Cs2PbCuBr6 (Fm-3m)

The formula and the starting structure were drawn at random, so another structure may well be more stable.

VASP relaxed the cell in r2SCAN, with PBE PAW potentials (Cu, Br, Cs_sv, Pb_d), a 500 eV cutoff, Gaussian smearing of 0.1 eV. A copy was also relaxed with PBEsol (VASP) and the machine-learned potential PET-OMat-S.

Computing times, on virtual CPUs of a shared server
Method | k-points | One run
r2SCAN (VASP) | 5×5×5 | not given
r2SCAN (GPAW) | 5×5×5 | 12 min on 8 CPUs
PBEsol (VASP) | 5×5×5 | not given
r2SCAN+rVV10 (VASP) | 5×5×5 | not given
PET-OMat-S | n/a | under 1 s on 1 CPU
One run is the wall time to compute the 10-atom cell from scratch, at fixed geometry with those k-points, plus any analysis of its bands, orbitals and charges, which differs between methods.

A machine-learned potential finds that this structure, once disturbed, distorts and gains at least 6 meV per atom. The density of states is a broadened average over interpolated bands, and can be 20% or more from the value at the Fermi level itself. The orbitals' densities at the program's own Fermi level add up to more than the r2SCAN density of states. Two such values in three are over 10% too low, and some by half. The formation energy's elemental references include the Br2 molecule.

Property | Method and value
Formation energy (eV/atom) | r2SCAN gives −1.397, PBEsol gives −1.236, PET-OMat-S gives −1.234
Volume per atom (Å³) | r2SCAN gives 33.63, PBEsol gives 32.29, PET-OMat-S gives 34.74
Bulk modulus (GPa) | PET-OMat-S gives 24
Density of states at E_F (states/eV per atom) | r2SCAN gives 0.22, PBEsol gives 0.21

It has no band gap in r2SCAN, and the states at the Fermi level are mainly Cu d and Br p.

At 0 K, PET-OMat-S finds it unstable, with imaginary vibration in a supercell of 80 atoms (down to 36i cm⁻¹).

Cubic, Fm-3m (No. 225), with a = 11.039 Å
Cu 4a (0, 0, 0)
Br 24e (0, 0, 0.2357)
Cs 8c (1/4, 1/4, 1/4)
Pb 4b (0, 0, 1/2)